Relaxed structures: Fm-3m AgCl(111) on Fm-3m CaF2(111)

4 cells of AgCl(111) on 4 of CaF2(111), with [01-1] along [10-1]; the film is strained by −1.4% and −1.4% in the plane and +2.5% along its normal. The learned potential PET-MAD placed the film on the substrate, for up to three pairs of terminations. DFT then relaxed up to 6 Å on each side of the interface, with the rest of the substrate held and the rest of the film rigid, and the same atoms of each slab alone.

The interface (28 Ag, 24 Ca, 28 Cl and 48 F atoms), relaxed in r2SCAN+rVV10:
128
Lattice="7.6747 0 0 -3.8374 6.6465 0 0 0 53.76" pbc="T T F"
F 0.004 0.002 6.734
F 3.842 0.002 6.734
F -1.914 3.325 6.734
F 1.923 3.325 6.734
Ca 1.921 1.106 7.543
Ca 5.758 1.106 7.543
Ca 0.002 4.429 7.543
Ca 3.839 4.429 7.543
F 0.004 2.216 8.334
F 3.842 2.216 8.334
F -1.914 5.539 8.334
F 1.923 5.539 8.334
F 1.919 1.107 9.876
F 5.756 1.107 9.876
F 0 4.431 9.876
F 3.838 4.431 9.876
Ca -0.004 2.215 10.66
Ca 3.834 2.215 10.66
Ca -1.922 5.538 10.66
Ca 1.915 5.538 10.66
F 1.919 3.322 11.448
F 5.756 3.322 11.448
F 0 6.645 11.448
F 3.838 6.645 11.448
F 0 2.216 13.02
F 3.837 2.216 13.02
F -1.919 5.539 13.02
F 1.919 5.539 13.02
Ca 0 0 13.803
Ca 3.837 0 13.803
Ca -1.919 3.323 13.803
Ca 1.919 3.323 13.803
F 1.919 1.108 14.586
F 5.756 1.108 14.586
F 0 4.431 14.586
F 3.837 4.431 14.586
F 0 0 16.153
F 3.837 0 16.153
F -1.919 3.323 16.153
F 1.919 3.323 16.153
Ca 1.919 1.108 16.936
Ca 5.756 1.108 16.936
Ca 0 4.431 16.936
Ca 3.837 4.431 16.936
F 0 2.216 17.72
F 3.837 2.216 17.72
F -1.919 5.539 17.72
F 1.919 5.539 17.72
F 1.925 1.103 19.288
F 5.752 1.11 19.285
F -0.006 4.434 19.281
F 3.845 4.428 19.288
Ca 0.007 2.216 20.061
Ca 3.833 2.218 20.071
Ca -1.92 5.54 20.066
Ca 1.922 5.533 20.061
F 7.665 0.006 20.843
F 1.906 3.33 20.845
F -1.904 3.317 20.864
F 0.013 6.637 20.864
F 0.053 2.2 22.409
F 3.787 2.244 22.388
F 1.959 5.5 22.408
F -1.948 5.556 22.399
Ca 7.649 0.014 23.177
Ca -1.891 3.314 23.169
Ca 1.911 3.328 23.22
Ca 0.022 6.629 23.169
F 5.71 1.135 23.812
F -0.012 4.439 23.916
F 1.961 1.081 24.024
F 3.882 4.406 24.025
Cl 7.226 0.248 26.169
Ag 1.964 0.519 26.383
Ag 4.359 4.661 26.392
Cl 2.115 3.203 26.715
Cl -1.49 3.137 26.809
Cl 0.372 6.402 26.815
Ag 4.228 2.006 28.253
Ag 0.392 1.95 28.389
Ag 2.326 5.322 28.387
Ag -1.468 5.279 28.473
Cl 2.327 0.883 30.006
Cl 6.187 0.852 30.003
Cl 4.231 4.183 30.005
Cl 0.42 4.182 30.091
Ag -1.504 3.079 31.645
Ag 2.333 3.079 31.645
Ag -3.423 6.402 31.645
Ag 0.414 6.402 31.645
Cl 0.414 1.971 33.272
Cl 4.252 1.971 33.272
Cl -1.504 5.294 33.272
Cl 2.333 5.294 33.272
Ag 2.333 0.863 34.9
Ag 6.17 0.863 34.9
Ag 0.414 4.187 34.9
Ag 4.252 4.187 34.9
Cl -1.504 3.079 36.527
Cl 2.333 3.079 36.527
Cl -3.423 6.402 36.527
Cl 0.414 6.402 36.527
Ag 0.414 1.971 38.154
Ag 4.252 1.971 38.154
Ag -1.504 5.294 38.154
Ag 2.333 5.294 38.154
Cl 2.333 0.863 39.781
Cl 6.17 0.863 39.781
Cl 0.414 4.187 39.781
Cl 4.252 4.187 39.781
Ag -1.504 3.079 41.409
Ag 2.333 3.079 41.409
Ag -3.423 6.402 41.409
Ag 0.414 6.402 41.409
Cl 0.398 1.982 43.008
Cl 2.317 5.307 43.008
Cl 4.273 1.972 43.076
Cl -1.482 5.293 43.076
Ag 2.373 0.875 44.738
Ag 6.136 0.872 44.717
Ag 0.38 4.196 44.716
Ag 4.289 4.2 44.744
Cl 2.337 3.123 46.183
Cl -3.415 6.45 46.181
Ag 4.363 1.917 46.713
Ag -1.389 5.244 46.719
Cl -0.96 2.783 46.825
Cl 0.961 6.105 46.822

The strained slab of Fm-3m AgCl(111) alone (28 Ag and 28 Cl atoms), relaxed in r2SCAN+rVV10:
56
Lattice="7.6747 0 0 -3.8374 6.6465 0 0 0 34.56" pbc="T T F"
Cl 0.035 0.601 6.648
Ag 2.33 0.521 7.319
Ag 4.226 5.002 7.608
Cl 0.749 6.631 7.873
Cl 2.307 3.284 8.027
Cl -1.495 3.439 8.047
Ag 0.298 1.704 9.186
Ag 4.296 2.084 9.498
Ag -1.344 5.432 9.606
Ag 2.243 5.33 9.667
Cl 2.282 0.881 11.073
Cl 6.248 0.887 11.119
Cl 4.234 4.206 11.23
Cl 0.405 4.168 11.278
Ag -1.505 3.08 12.811
Ag 2.332 3.08 12.811
Ag -3.424 6.403 12.811
Ag 0.413 6.403 12.811
Cl 0.413 1.972 14.438
Cl 4.251 1.972 14.438
Cl -1.505 5.295 14.438
Cl 2.332 5.295 14.438
Ag 2.332 0.864 16.065
Ag 6.169 0.864 16.065
Ag 0.413 4.187 16.065
Ag 4.25 4.187 16.065
Cl -1.505 3.08 17.692
Cl 2.332 3.08 17.692
Cl -3.424 6.403 17.692
Cl 0.413 6.403 17.692
Ag 0.413 1.972 19.32
Ag 4.251 1.972 19.32
Ag -1.505 5.295 19.32
Ag 2.332 5.295 19.32
Cl 2.332 0.864 20.947
Cl 6.169 0.864 20.947
Cl 0.413 4.187 20.947
Cl 4.25 4.187 20.947
Ag -1.505 3.08 22.574
Ag 2.332 3.08 22.574
Ag -3.424 6.403 22.574
Ag 0.413 6.403 22.574
Cl 0.397 1.983 24.174
Cl 4.272 1.972 24.242
Cl -1.483 5.293 24.241
Cl 2.316 5.308 24.174
Ag 2.372 0.876 25.904
Ag 6.135 0.873 25.882
Ag 0.379 4.196 25.881
Ag 4.287 4.201 25.909
Cl 2.336 3.124 27.348
Cl -3.417 6.45 27.347
Ag 4.361 1.917 27.879
Ag -1.39 5.245 27.885
Cl -0.961 2.783 27.99
Cl 0.959 6.106 27.987
